Relaxed crystal structures

Ti2CF (R-3m), relaxed in r2SCAN:
{"group": "R-3m", "cell": {"a": 3.145, "c": 15.86}, "sites": [["Ti", "6c", 0, 0, 0.2689], ["C", "3a", 0, 0, 0], ["F", "3b", 0, 0, 0.5]]}
